Relaxed structures: Fm-3m MgO(100) on P4/nmm AgLaOS(102)

6 cells of MgO(100) on 1 of AgLaOS(102), with [001] along [010]; the film is strained by −3.2% and −3.5% in the plane and +2.1% along its normal. The learned potential PET-MAD placed the film on the substrate, for up to three pairs of terminations. DFT then relaxed up to 6 Å on each side of the interface, with the rest of the substrate held and the rest of the film rigid, and the same atoms of each slab alone.

The interface (12 Ag, 12 La, 54 Mg, 66 O and 12 S atoms), relaxed in r2SCAN+rVV10:
156
Lattice="4.0521 0 0 0 12.118 0 0 0 50.4" pbc="T T F"
O 0.002 4.626 7.239
S 0.002 1.232 7.503
Ag 0.003 10.714 7.534
La 2.024 3.716 7.972
La 0 6.855 7.972
S 2.029 9.266 8.095
Ag 2.027 0.139 8.686
O 2.026 5.942 8.723
Ag 4.051 1.325 10.194
O 0.001 7.306 10.228
S 0.005 3.929 10.537
La 4.05 9.608 10.866
La 2.025 6.397 11.074
S 2.028 12.057 11.348
Ag 2.025 2.601 11.71
O 2.026 8.682 11.682
Ag 0 3.988 13.192
O 0 10.047 13.192
S 0 6.635 13.536
La 0 0.2 13.875
La 2.026 9.132 14.015
S 2.026 2.696 14.354
Ag 2.026 5.343 14.698
O 2.026 11.402 14.698
O 0 0.639 16.205
Ag 0 6.698 16.205
S 0 9.345 16.549
La 0 2.909 16.887
La 2.026 11.842 17.028
S 2.026 5.406 17.367
O 2.026 1.994 17.711
Ag 2.026 8.053 17.711
O 0.001 3.359 19.211
Ag 4.052 9.436 19.248
S 0.001 12.065 19.519
La 0.002 5.615 19.857
La 2.027 2.423 20.044
S 2.028 8.1 20.374
O 2.028 4.72 20.699
Ag 2.027 10.879 20.692
O 0.003 6.065 22.264
Ag 0.001 12.086 22.357
S 0.002 2.687 22.615
La 0.001 8.328 22.863
La 2.028 5.169 23.006
S 2.028 10.764 23.28
Ag 2.027 1.503 23.575
O 2.03 7.462 23.679
Mg 2.033 7.444 25.735
O 2.034 5.327 25.768
Mg 2.034 11.393 25.935
O 2.034 1.341 26.002
O 0.007 7.412 25.962
Mg 0.008 1.328 26.087
Mg 2.034 3.344 26.135
O 0.008 3.365 26.117
Mg 0.007 5.389 26.115
O 0.008 11.447 26.12
Mg 0.008 9.444 26.212
O 2.034 9.407 26.159
Mg 2.034 1.319 28.243
O 0.008 1.353 28.227
Mg 0.008 3.359 28.232
O 2.034 3.377 28.219
O 0.008 5.386 28.179
Mg 0.008 7.407 28.192
O 2.034 7.374 28.241
Mg 2.034 9.408 28.227
Mg 0.008 11.443 28.22
Mg 2.034 5.403 28.269
O 0.008 9.41 28.265
O 2.034 11.445 28.261
Mg 0.008 1.338 30.38
O 2.034 1.352 30.377
O 0.008 3.37 30.368
Mg 2.034 3.359 30.383
Mg 0.008 5.389 30.392
O 2.034 5.375 30.372
O 0.008 7.391 30.38
Mg 2.034 7.408 30.371
Mg 0.008 9.42 30.378
O 2.034 9.416 30.388
O 0.008 11.445 30.388
Mg 2.034 11.435 30.372
O 0.008 1.343 32.522
Mg 2.034 1.343 32.522
Mg 0.008 3.363 32.522
O 2.034 3.363 32.522
O 0.008 5.383 32.522
Mg 2.034 5.383 32.522
Mg 0.008 7.402 32.522
O 2.034 7.402 32.522
O 0.008 9.422 32.522
Mg 2.034 9.422 32.522
Mg 0.008 11.442 32.522
O 2.034 11.442 32.522
Mg 0.008 1.343 34.66
O 2.034 1.343 34.66
O 0.008 3.363 34.66
Mg 2.034 3.363 34.66
Mg 0.008 5.383 34.66
O 2.034 5.383 34.66
O 0.008 7.402 34.66
Mg 2.034 7.402 34.66
Mg 0.008 9.422 34.66
O 2.034 9.422 34.66
O 0.008 11.442 34.66
Mg 2.034 11.442 34.66
O 0.008 1.343 36.797
Mg 2.034 1.343 36.797
Mg 0.008 3.363 36.797
O 2.034 3.363 36.797
O 0.008 5.383 36.797
Mg 2.034 5.383 36.797
Mg 0.008 7.402 36.797
O 2.034 7.402 36.797
O 0.008 9.422 36.797
Mg 2.034 9.422 36.797
Mg 0.008 11.442 36.797
O 2.034 11.442 36.797
Mg 0.007 1.342 38.938
O 2.033 1.342 38.917
O 0.007 3.362 38.917
Mg 2.034 3.361 38.938
Mg 0.007 5.381 38.938
O 2.033 5.381 38.917
O 0.007 7.401 38.917
Mg 2.034 7.401 38.938
Mg 0.007 9.42 38.938
O 2.033 9.421 38.917
O 0.007 11.44 38.917
Mg 2.034 11.44 38.938
O 0.006 1.341 41.051
Mg 2.033 1.341 41.071
Mg 0.007 3.36 41.071
O 2.033 3.36 41.051
O 0.006 5.38 41.051
Mg 2.033 5.38 41.071
Mg 0.007 7.4 41.071
O 2.033 7.4 41.051
O 0.006 9.419 41.051
Mg 2.033 9.419 41.071
Mg 0.007 11.439 41.071
O 2.033 11.439 41.051
Mg 0.007 1.34 43.201
O 2.033 1.34 43.21
O 0.007 3.36 43.21
Mg 2.033 3.359 43.201
Mg 0.007 5.379 43.201
O 2.033 5.379 43.21
O 0.007 7.399 43.21
Mg 2.033 7.399 43.201
Mg 0.007 9.418 43.201
O 2.033 9.419 43.21
O 0.007 11.438 43.21
Mg 2.033 11.438 43.201

The strained slab of Fm-3m MgO(100) alone (54 Mg and 54 O atoms), relaxed in r2SCAN+rVV10:
108
Lattice="4.0521 0 0 0 12.118 0 0 0 30.24" pbc="T T F"
O 2.037 1.353 6.524
O 0.011 3.373 6.524
O 2.037 5.392 6.524
O 0.011 7.412 6.524
O 2.037 9.431 6.524
O 0.011 11.451 6.524
Mg 0.011 1.353 6.561
Mg 2.037 3.373 6.561
Mg 0.011 5.392 6.561
Mg 2.037 7.412 6.561
Mg 0.011 9.432 6.561
Mg 2.037 11.451 6.561
O 0.011 1.353 8.694
Mg 2.037 1.353 8.688
Mg 0.011 3.373 8.688
O 2.037 3.373 8.694
O 0.011 5.392 8.694
Mg 2.037 5.392 8.688
Mg 0.011 7.412 8.688
O 2.037 7.412 8.694
O 0.011 9.432 8.694
Mg 2.037 9.432 8.688
Mg 0.011 11.451 8.688
O 2.037 11.451 8.694
Mg 0.011 1.353 10.838
O 2.037 1.353 10.838
O 0.011 3.373 10.838
Mg 2.037 3.373 10.838
Mg 0.011 5.392 10.838
O 2.037 5.392 10.838
O 0.011 7.412 10.838
Mg 2.037 7.412 10.838
Mg 0.011 9.432 10.838
O 2.037 9.432 10.838
O 0.011 11.451 10.838
Mg 2.037 11.451 10.838
O 0.011 1.353 12.983
Mg 2.038 1.353 12.983
Mg 0.011 3.373 12.983
O 2.038 3.373 12.983
O 0.011 5.393 12.983
Mg 2.038 5.393 12.983
Mg 0.011 7.412 12.983
O 2.038 7.412 12.983
O 0.011 9.432 12.983
Mg 2.038 9.432 12.983
Mg 0.011 11.452 12.983
O 2.038 11.452 12.983
Mg 0.011 1.353 15.12
O 2.038 1.353 15.12
O 0.011 3.373 15.12
Mg 2.038 3.373 15.12
Mg 0.011 5.393 15.12
O 2.038 5.393 15.12
O 0.011 7.412 15.12
Mg 2.038 7.412 15.12
Mg 0.011 9.432 15.12
O 2.038 9.432 15.12
O 0.011 11.452 15.12
Mg 2.038 11.452 15.12
O 0.011 1.353 17.257
Mg 2.038 1.353 17.257
Mg 0.011 3.373 17.257
O 2.038 3.373 17.257
O 0.011 5.393 17.257
Mg 2.038 5.393 17.257
Mg 0.011 7.412 17.257
O 2.038 7.412 17.257
O 0.011 9.432 17.257
Mg 2.038 9.432 17.257
Mg 0.011 11.452 17.257
O 2.038 11.452 17.257
Mg 0.011 1.352 19.398
O 2.036 1.352 19.378
O 0.01 3.372 19.378
Mg 2.037 3.371 19.398
Mg 0.011 5.391 19.398
O 2.036 5.391 19.378
O 0.01 7.411 19.378
Mg 2.037 7.411 19.398
Mg 0.011 9.43 19.398
O 2.036 9.431 19.378
O 0.01 11.45 19.378
Mg 2.037 11.45 19.398
O 0.01 1.351 21.511
Mg 2.036 1.351 21.531
Mg 0.01 3.37 21.531
O 2.036 3.371 21.511
O 0.01 5.39 21.511
Mg 2.036 5.39 21.531
Mg 0.01 7.41 21.531
O 2.036 7.41 21.511
O 0.01 9.43 21.511
Mg 2.036 9.429 21.531
Mg 0.01 11.449 21.531
O 2.036 11.449 21.511
Mg 0.01 1.35 23.662
O 2.036 1.35 23.671
O 0.01 3.37 23.671
Mg 2.036 3.369 23.662
Mg 0.01 5.389 23.662
O 2.036 5.389 23.671
O 0.01 7.409 23.671
Mg 2.036 7.409 23.662
Mg 0.01 9.428 23.662
O 2.036 9.429 23.671
O 0.01 11.448 23.671
Mg 2.036 11.448 23.662
